Relaxed structures from a DFT study of these cases:
- the reaction Zr(hfac)3* + F* + Hhfac(g) → Zr(hfac)4* + HF(g) at the added Zr atom (originally bonded to 6 F) on β-ZrF4(100) with one added ZrF4 unit
- the reaction Zr(hfac)4* → Zr(hfac)4(g) at the added Zr atom (originally bonded to 6 F) on β-ZrF4(100) with one added ZrF4 unit
- the reaction Zr* + 4 F* → ZrF4(g) at the added Zr atom (originally bonded to 6 F) on β-ZrF4(100) with one added ZrF4 unit
- the reaction Zr* + 4 F* + 4 Hhfac(g) → Zr(hfac)4(g) + 4 HF(g) at the added Zr atom (originally bonded to 6 F) on β-ZrF4(100) with one added ZrF4 unit
- the etch reaction ZrF4(s) + 4 Hhfac(g) → Zr(hfac)4(g) + 4 HF(g) of bulk ZrF4 (C2/c)
- the added Zr atom (originally bonded to 6 F) carrying 3 hfac (the surface has 3 F fewer) on β-ZrF4(100) with one added ZrF4 unit
- the added Zr atom (originally bonded to 6 F) carrying 4 hfac (the surface has 4 F fewer) on β-ZrF4(100) with one added ZrF4 unit

They can include metastable forms and reference structures, such as a clean host or a free molecule. Learned potentials proposed many of the starting structures, and made any amorphous part.

A slab (C20F152H4O8Zr33), relaxed in r2SCAN+rVV10 with the first 54 atoms held:
217
Lattice="12.5928 0 0 3.1541 12.1914 0 0 0 35" pbc="T T F"
F 8.293 0.229 6.013
F 3.203 1.425 6
F 3.574 6.325 6.014
F 11.076 7.521 6
F 10.513 4.226 6.604
F 6.764 6.041 6.618
F 5.794 10.322 6.604
F 14.638 12.137 6.617
F 1.495 4.386 6.896
F 9.369 10.482 6.896
F 5.878 0.895 7.079
F 13.751 6.991 7.079
F 4.005 3.724 7.285
F 11.879 9.819 7.285
Zr 4.113 1.719 7.613
Zr 2.83 5.574 7.57
Zr 11.987 7.815 7.613
Zr 10.704 11.67 7.57
F 10.845 2.102 8.087
F 6.126 8.197 8.088
F 8.74 5.354 8.188
F 4.021 11.45 8.188
F 11.486 5.972 8.32
F 6.767 12.068 8.32
F 4.787 5.819 8.4
F 12.66 11.915 8.4
Zr 11.532 0.152 8.48
Zr 10.416 4.125 8.471
Zr 6.812 6.248 8.48
Zr 5.697 10.221 8.471
F 7.436 0.999 9.049
F 2.662 2.151 9
F 2.717 7.094 9.049
F 10.536 8.247 9.001
F 0.376 1.393 9.327
F 5.309 2.244 9.284
F 8.855 3.015 9.265
F 12.305 3.808 9.312
F 6.688 4.335 9.289
F 8.249 7.488 9.327
F 13.182 8.34 9.285
F 4.135 9.111 9.265
F 7.586 9.904 9.312
F 14.561 10.431 9.289
F 2.225 4.56 9.396
F 10.1 10.656 9.396
F 10.72 0.757 10.428
Zr 7.088 2.545 10.386
Zr 1.327 2.974 10.4
F 10.132 5.055 10.414
F 6.001 6.853 10.428
Zr 2.369 8.641 10.386
Zr 9.201 9.069 10.4
F 5.413 11.15 10.414
F 6.197 0.956 11.436
F 9.712 7.292 11.443
F 1.824 1.185 11.454
F 8.634 1.636 11.48
F 3.095 3.326 11.483
F 8.026 4.054 11.464
F 13.388 4.641 11.545
F 14.107 7.049 11.454
F 3.925 7.745 11.502
F 10.956 9.441 11.509
F 13.487 9.578 11.531
F 3.304 10.15 11.473
F 8.676 10.748 11.53
F 12.279 2.459 11.556
F 5.617 3.474 11.557
F 7.565 8.557 11.565
Zr 9.383 5.4 12.341
F 12.209 0.095 12.388
Zr 10.602 1.469 12.365
F 10.285 3.492 12.371
F 7.493 6.196 12.355
Zr 5.89 7.558 12.368
F 5.573 9.578 12.384
Zr 4.661 11.48 12.356
F 12.968 11.777 12.743
F 5.087 5.69 12.765
F 11.387 5.678 12.77
F 6.67 11.777 12.786
F 2.695 5.165 13.1
F 12.491 7.872 13.12
F 4.597 1.785 13.173
Zr 4.291 3.81 13.168
Zr 13.401 5.981 13.16
Zr 12.19 9.904 13.165
F 10.567 11.275 13.152
Zr 8.691 12.088 13.15
F 6.892 1.296 13.941
F 1.494 0.641 13.973
F 9.286 1.81 13.956
F 2.639 2.827 14.031
F 8.625 4.365 14.017
F 9.376 6.782 13.962
F 4.591 7.886 14.01
F 14.119 9.67 14.034
F 8.375 10.127 13.994
F 11.805 1.915 14.058
F 6.22 3.69 14.058
F 13.101 4.081 14.078
F 2.189 7.278 14.056
F 7.08 7.953 14.08
F 10.589 8.939 14.103
F 3.943 10.396 14.06
F 4.899 0.161 15.113
Zr 0.963 2.298 15.149
Zr 7.808 2.768 15.114
F 4.136 4.565 15.118
F 12.628 6.305 15.083
Zr 8.831 8.438 15.145
F 12.099 10.75 15.076
Zr 3.125 8.792 15.161
F 8.188 0.978 16.138
F 9.611 3.182 16.074
F 12.716 0.703 16.177
F 2.622 1.394 16.217
F 6.009 2.26 16.183
F 8.084 6.744 16.235
F 13.967 8.251 16.237
F 9.751 10.062 16.199
F 1.911 3.812 16.284
F 3.568 6.995 16.259
F 10.419 7.579 16.294
F 4.823 9.217 16.331
F 7.448 9.153 16.449
F 15.138 10.372 16.371
F 12.166 3.092 16.496
F 7.419 4.253 16.52
Zr 4.518 1.111 17.034
Zr 12.349 7.202 17.004
Zr 11.238 11.258 16.968
Zr 3.349 5.092 17.058
F 13.246 11.911 17.102
F 5.409 5.432 17.242
F 11.972 9.3 17.24
F 6.846 11.417 17.219
F 11.387 5.392 17.294
F 14.061 5.981 17.328
F 6.275 0.009 17.418
F 4.045 3.135 17.464
F 4.457 11.265 17.814
Zr 10.648 3.427 17.947
Zr 7.351 5.847 17.917
Zr 15.133 11.792 17.869
F 6.287 7.594 18.021
Zr 5.996 9.701 18.092
F 9.102 4.832 18.28
F 11.625 1.514 18.41
F 9.208 2.283 18.507
F 4.43 1.014 18.921
F 3.415 5.265 18.945
F 12.426 7.33 18.884
F 11.385 11.242 18.85
F 4.483 9.001 19.028
F 1.83 1.409 19.083
F 8.534 7.075 19.116
F 7.783 9.394 19.149
F 14.453 10.591 19.159
F 11.451 3.89 19.6
O 6.544 5.115 19.639
O 5.992 11.025 19.81
F 6.157 2.635 19.938
F 0.406 0.144 20.127
C 1.614 0.817 20.261
C 5.767 4.854 20.601
C 5.814 11.936 20.638
F 4.155 3.115 20.656
C 5.465 3.358 20.805
O 10.542 7.595 20.818
O 6.442 7.668 20.859
Zr 8.532 8.342 20.903
O 9.766 10.123 20.888
F 7.258 0.468 21.091
F 13.941 7.383 21.098
F 12.523 12.149 21.061
F 1.434 1.751 21.174
F 8.645 3.664 21.181
F 12.446 5.812 21.187
C 11.653 8.061 21.212
C 10.958 10.349 21.235
C 11.943 9.393 21.443
C 5.182 5.759 21.466
C 5.524 7.111 21.504
C 11.323 11.813 21.548
O 8.453 6.231 21.595
C 12.745 7.038 21.577
H 12.934 9.689 21.754
O 7.395 9.899 21.849
C 6.377 12.022 21.908
F 5.802 2.983 22.048
F 4.504 9.2 21.984
H 4.431 5.391 22.15
C 9.106 4.078 22.36
C 7.137 10.978 22.429
H 3.015 0.689 22.525
F 10.328 3.571 22.545
C 9.134 5.615 22.45
C 4.776 8.008 22.511
F 12.852 7.028 22.933
F 3.634 7.462 22.935
F 11.395 11.951 22.888
O 9.183 8.381 22.974
F 8.304 3.586 23.321
C 9.856 6.178 23.501
F 5.568 8.194 23.584
C 9.772 7.543 23.716
F 9.014 11.154 23.844
C 7.677 11.122 23.865
H 10.408 5.548 24.18
F 4.096 0.055 24.457
F 11.176 9.201 24.636
F 7.29 10.089 24.617
C 10.41 8.159 24.969
F 11.168 7.275 25.629
F 9.454 8.591 25.801

A slab (C20F152H4O8Zr33), relaxed in r2SCAN+rVV10 with the first 54 atoms held:
217
Lattice="12.5928 0 0 3.1541 12.1914 0 0 0 35" pbc="T T F"
F 8.293 0.229 6.013
F 3.203 1.425 6
F 3.574 6.325 6.014
F 11.076 7.521 6
F 10.513 4.226 6.604
F 6.764 6.041 6.618
F 5.794 10.322 6.604
F 14.638 12.137 6.617
F 1.495 4.386 6.896
F 9.369 10.482 6.896
F 5.878 0.895 7.079
F 13.751 6.991 7.079
F 4.005 3.724 7.285
F 11.879 9.819 7.285
Zr 4.113 1.719 7.613
Zr 2.83 5.574 7.57
Zr 11.987 7.815 7.613
Zr 10.704 11.67 7.57
F 10.845 2.102 8.087
F 6.126 8.197 8.088
F 8.74 5.354 8.188
F 4.021 11.45 8.188
F 11.486 5.972 8.32
F 6.767 12.068 8.32
F 4.787 5.819 8.4
F 12.66 11.915 8.4
Zr 11.532 0.152 8.48
Zr 10.416 4.125 8.471
Zr 6.812 6.248 8.48
Zr 5.697 10.221 8.471
F 7.436 0.999 9.049
F 2.662 2.151 9
F 2.717 7.094 9.049
F 10.536 8.247 9.001
F 0.376 1.393 9.327
F 5.309 2.244 9.284
F 8.855 3.015 9.265
F 12.305 3.808 9.312
F 6.688 4.335 9.289
F 8.249 7.488 9.327
F 13.182 8.34 9.285
F 4.135 9.111 9.265
F 7.586 9.904 9.312
F 14.561 10.431 9.289
F 2.225 4.56 9.396
F 10.1 10.656 9.396
F 10.72 0.757 10.428
Zr 7.088 2.545 10.386
Zr 1.327 2.974 10.4
F 10.132 5.055 10.414
F 6.001 6.853 10.428
Zr 2.369 8.641 10.386
Zr 9.201 9.069 10.4
F 5.413 11.15 10.414
F 1.829 1.188 11.449
F 9.701 7.288 11.432
F 6.225 0.956 11.451
F 8.644 1.646 11.489
F 3.084 3.326 11.511
F 8.023 4.058 11.461
F 13.385 4.651 11.53
F 14.094 7.056 11.465
F 3.919 7.744 11.489
F 7.551 8.563 11.544
F 10.966 9.431 11.504
F 3.304 10.158 11.454
F 8.683 10.742 11.549
F 12.282 2.465 11.562
F 5.622 3.478 11.558
F 13.491 9.573 11.554
Zr 9.376 5.391 12.34
Zr 4.662 11.486 12.347
F 12.218 0.107 12.371
Zr 10.607 1.471 12.373
F 10.289 3.491 12.381
F 7.486 6.197 12.371
Zr 5.885 7.562 12.36
F 5.557 9.584 12.391
F 5.086 5.686 12.744
F 11.387 5.676 12.764
F 6.672 11.775 12.786
F 12.983 11.78 12.766
F 4.616 1.785 13.14
F 2.685 5.149 13.121
F 10.581 11.287 13.129
Zr 4.31 3.816 13.184
Zr 13.392 5.967 13.16
F 12.493 7.876 13.173
Zr 12.177 9.913 13.171
Zr 8.693 12.094 13.169
F 9.39 6.787 13.918
F 1.513 0.656 13.974
F 6.899 1.254 14.027
F 9.293 1.808 13.978
F 13.119 4.021 14.028
F 8.629 4.347 14.028
F 2.187 7.277 14.034
F 4.559 7.869 13.979
F 7.079 8.026 14.031
F 8.385 10.167 14.038
F 3.865 10.421 14.013
F 11.812 1.885 14.079
F 2.72 2.819 14.119
F 6.218 3.646 14.092
F 10.561 8.957 14.069
F 14.1 9.703 14.062
F 4.843 0.207 15.121
F 4.18 4.674 15.11
F 12.668 6.233 15.095
Zr 8.844 8.413 15.124
Zr 3.08 8.789 15.115
F 12.08 10.74 15.111
Zr 0.986 2.301 15.159
Zr 7.837 2.752 15.169
F 7.951 6.711 16.01
F 4.909 9.34 16.019
F 9.626 3.165 16.138
F 12.731 0.661 16.18
F 8.282 0.935 16.22
F 10.431 7.529 16.202
F 13.924 8.256 16.187
F 9.756 10.031 16.227
F 2.581 1.375 16.291
F 6.097 2.226 16.268
F 1.913 3.875 16.251
F 3.603 7.081 16.306
F 7.469 9.149 16.445
F 12.189 3.078 16.495
F 7.444 4.287 16.512
F 15.248 10.285 16.527
Zr 12.335 7.176 17.031
Zr 11.223 11.215 17.036
Zr 4.522 1.127 17.065
Zr 3.376 5.12 17.057
F 4.068 3.149 17.312
F 11.349 5.372 17.266
F 14.085 6.04 17.345
F 11.959 9.251 17.253
F 6.923 11.385 17.271
F 5.404 5.416 17.443
F 13.28 11.715 17.358
F 6.27 0.002 17.459
Zr 5.883 9.653 17.811
Zr 7.472 5.941 17.883
F 6.207 7.643 17.929
Zr 15.239 11.822 17.907
Zr 10.703 3.428 17.998
F 4.631 11.421 17.988
F 11.782 1.536 18.423
F 9.091 4.753 18.387
F 8.71 7.316 18.389
F 9.349 2.206 18.599
F 4.197 9.077 18.57
F 4.318 1.124 18.937
F 3.258 5.031 18.943
F 12.331 7.281 18.91
F 11.262 11.079 18.921
F 6.336 3.296 19.274
F 11.612 3.937 19.574
F 6.86 9.729 19.556
F 15.003 11.197 19.674
F 1.524 1.081 19.859
O 6.83 5.816 19.856
F 6.822 0.765 20.409
C 6.096 3.707 20.543
C 5.924 5.231 20.527
F 10.258 6.267 20.66
O 5.424 8.107 20.895
F 5.042 3.057 21.011
F 2.261 6.98 20.951
C 1.491 1.179 21.198
C 4.847 5.818 21.158
C 4.614 7.195 21.185
F 7.167 3.399 21.279
O 8.506 8.257 21.291
O 8.382 10.922 21.293
O 5.763 11.294 21.326
C 9.751 8.444 21.443
C 9.632 10.839 21.402
C 7.172 0.018 21.455
F 12.92 1.73 21.543
H 4.077 5.167 21.546
F 3.02 8.94 21.461
C 10.387 9.67 21.526
F 11.656 12.116 21.497
F 2.478 2 21.571
C 10.532 7.138 21.624
C 3.201 7.632 21.633
H 11.459 9.723 21.616
F 11.848 7.328 21.69
Zr 6.823 9.459 21.776
C 4.854 11.996 21.855
F 6.768 0.651 22.571
F 10.136 6.592 22.799
F 3.043 7.351 22.941
O 6.775 7.595 23.019
C 4.1 11.666 22.968
H 0.177 0.139 23.33
O 5.204 9.598 23.285
O 7.814 10.02 23.583
C 4.334 10.447 23.598
F 7.255 5.027 23.741
C 7.101 7.337 24.196
F 14.771 9.867 24.378
F 5.426 5.754 24.647
C 6.759 5.901 24.621
C 8.014 9.496 24.721
C 3.436 10.077 24.793
C 7.702 8.209 25.111
F 9.861 10.872 25.197
F 3.869 8.982 25.409
C 8.694 10.457 25.701
F 3.41 11.082 25.683
F 7.236 5.598 25.833
F 7.916 11.53 25.894
H 7.945 7.87 26.104
F 8.928 9.891 26.89

A slab (C20F152H4O8Zr33), relaxed in r2SCAN+rVV10 with the first 54 atoms held:
217
Lattice="12.5928 0 0 3.1541 12.1914 0 0 0 35" pbc="T T F"
F 8.293 0.229 6.013
F 3.203 1.425 6
F 3.574 6.325 6.014
F 11.076 7.521 6
F 10.513 4.226 6.604
F 6.764 6.041 6.618
F 5.794 10.322 6.604
F 14.638 12.137 6.617
F 1.495 4.386 6.896
F 9.369 10.482 6.896
F 5.878 0.895 7.079
F 13.751 6.991 7.079
F 4.005 3.724 7.285
F 11.879 9.819 7.285
Zr 4.113 1.719 7.613
Zr 2.83 5.574 7.57
Zr 11.987 7.815 7.613
Zr 10.704 11.67 7.57
F 10.845 2.102 8.087
F 6.126 8.197 8.088
F 8.74 5.354 8.188
F 4.021 11.45 8.188
F 11.486 5.972 8.32
F 6.767 12.068 8.32
F 4.787 5.819 8.4
F 12.66 11.915 8.4
Zr 11.532 0.152 8.48
Zr 10.416 4.125 8.471
Zr 6.812 6.248 8.48
Zr 5.697 10.221 8.471
F 7.436 0.999 9.049
F 2.662 2.151 9
F 2.717 7.094 9.049
F 10.536 8.247 9.001
F 0.376 1.393 9.327
F 5.309 2.244 9.284
F 8.855 3.015 9.265
F 12.305 3.808 9.312
F 6.688 4.335 9.289
F 8.249 7.488 9.327
F 13.182 8.34 9.285
F 4.135 9.111 9.265
F 7.586 9.904 9.312
F 14.561 10.431 9.289
F 2.225 4.56 9.396
F 10.1 10.656 9.396
F 10.72 0.757 10.428
Zr 7.088 2.545 10.386
Zr 1.327 2.974 10.4
F 10.132 5.055 10.414
F 6.001 6.853 10.428
Zr 2.369 8.641 10.386
Zr 9.201 9.069 10.4
F 5.413 11.15 10.414
F 6.212 0.956 11.443
F 1.83 1.187 11.449
F 14.081 7.054 11.446
F 9.705 7.295 11.445
F 8.642 1.641 11.483
F 3.093 3.332 11.488
F 8.031 4.051 11.46
F 13.383 4.646 11.529
F 3.918 7.739 11.498
F 10.971 9.444 11.495
F 3.309 10.148 11.47
F 8.686 10.741 11.546
F 12.282 2.46 11.563
F 5.627 3.482 11.56
F 7.555 8.562 11.557
F 13.496 9.573 11.551
Zr 9.378 5.39 12.342
F 7.49 6.192 12.346
Zr 4.664 11.485 12.349
F 12.215 0.097 12.374
Zr 10.603 1.47 12.372
F 10.294 3.494 12.387
Zr 5.887 7.559 12.364
F 5.566 9.582 12.396
F 5.089 5.692 12.764
F 11.388 5.692 12.757
F 6.673 11.777 12.781
F 12.976 11.78 12.758
F 4.601 1.787 13.142
F 2.687 5.163 13.101
Zr 13.396 5.974 13.148
F 10.577 11.294 13.143
Zr 4.301 3.814 13.172
F 12.496 7.887 13.175
Zr 12.177 9.916 13.167
Zr 8.692 12.098 13.164
F 9.38 6.757 13.949
F 1.509 0.649 13.964
F 6.891 1.289 13.984
F 9.285 1.801 13.969
F 2.667 2.828 14.048
F 13.094 4.038 14.03
F 8.611 4.343 14.018
F 2.199 7.31 13.989
F 4.584 7.891 14.004
F 10.537 8.954 14.028
F 8.367 10.164 14.027
F 11.805 1.88 14.075
F 6.205 3.666 14.098
F 7.092 7.953 14.057
F 14.118 9.73 14.053
F 3.912 10.418 14.055
F 4.882 0.22 15.118
Zr 0.978 2.301 15.14
F 4.132 4.609 15.1
F 12.705 6.25 15.082
Zr 8.851 8.422 15.115
Zr 3.078 8.797 15.115
F 12.07 10.694 15.109
Zr 7.822 2.753 15.16
F 9.634 3.158 16.089
F 0.173 0.657 16.175
F 8.212 0.933 16.187
F 2.615 1.423 16.227
F 8.125 6.76 16.223
F 10.476 7.577 16.192
F 13.916 8.258 16.172
F 4.843 9.265 16.192
F 9.756 10.026 16.24
F 6.052 2.253 16.265
F 1.9 3.871 16.253
F 3.547 7.047 16.261
F 7.441 9.141 16.375
F 12.189 3.042 16.499
F 7.469 4.26 16.545
F 15.235 10.273 16.549
Zr 3.366 5.116 17.049
Zr 12.34 7.17 17.009
Zr 11.231 11.222 17.043
Zr 4.505 1.118 17.064
F 11.362 5.341 17.118
F 6.83 11.401 17.099
F 5.421 5.422 17.193
F 13.285 11.81 17.207
F 11.984 9.259 17.317
F 4.034 3.147 17.444
F 14.07 6.03 17.387
F 9.391 12.188 17.488
Zr 7.366 5.88 17.938
F 6.201 7.604 17.902
Zr 5.961 9.679 17.871
Zr 15.2 11.836 17.906
Zr 10.693 3.46 17.953
F 4.584 11.402 18.053
F 9.148 4.889 18.313
F 11.781 1.547 18.478
F 9.304 2.273 18.52
F 4.117 0.926 18.906
F 3.447 5.298 18.926
F 12.122 7.12 18.876
F 11.373 11.21 18.906
F 8.438 7.258 19.04
F 4.604 9.154 19.09
F 7.554 9.595 19.079
F 11.548 4.023 19.546
F 14.78 10.981 19.518
F 5.983 2.739 19.571
O 6.56 5.2 19.621
C 5.735 4.869 20.544
F 4.113 3.138 20.609
C 5.426 3.371 20.611
F 7.637 0.919 20.721
F 12.966 8.859 20.777
F 4.968 12.114 20.831
O 6.338 7.655 20.922
O 10.429 8.183 20.907
Zr 8.304 8.535 20.942
O 9.407 10.38 20.908
F 8.733 3.65 20.988
F 13.549 6.806 21.179
C 5.135 5.696 21.448
C 11.231 7.341 21.394
O 6.811 10.181 21.386
O 8.567 6.396 21.517
C 12.702 7.791 21.514
C 5.446 7.064 21.564
C 9.325 11.451 21.572
C 7.492 0.038 21.722
F 5.929 2.858 21.741
F 3.743 8.658 21.714
F 11.693 11.413 21.713
C 9.563 5.684 21.819
C 6.956 11.346 21.826
C 10.893 6.082 21.867
C 5.633 12.107 22.005
C 9.211 4.218 22.112
H 4.413 5.272 22.127
C 8.162 11.991 22.098
H 11.659 5.395 22.189
F 2.667 1.186 22.375
F 10.263 3.507 22.519
C 4.555 7.927 22.491
H 5.023 0.758 22.588
F 12.943 8.099 22.803
F 7.502 0.727 22.876
O 8.35 8.644 22.949
F 4.854 11.518 22.912
F 8.257 4.129 23.046
F 5.27 8.754 23.245
F 3.793 7.173 23.29
F 10.722 9.664 23.611
O 6.584 6.409 23.821
C 8.81 8.376 24.128
C 9.848 9.398 24.593
C 7.393 6.422 24.727
F 9.232 10.553 24.902
C 8.446 7.375 24.97
F 6.41 4.381 25.475
F 10.534 8.997 25.664
C 7.3 5.308 25.804
H 8.981 7.3 25.906
F 8.493 4.71 25.98
F 6.939 5.843 26.987
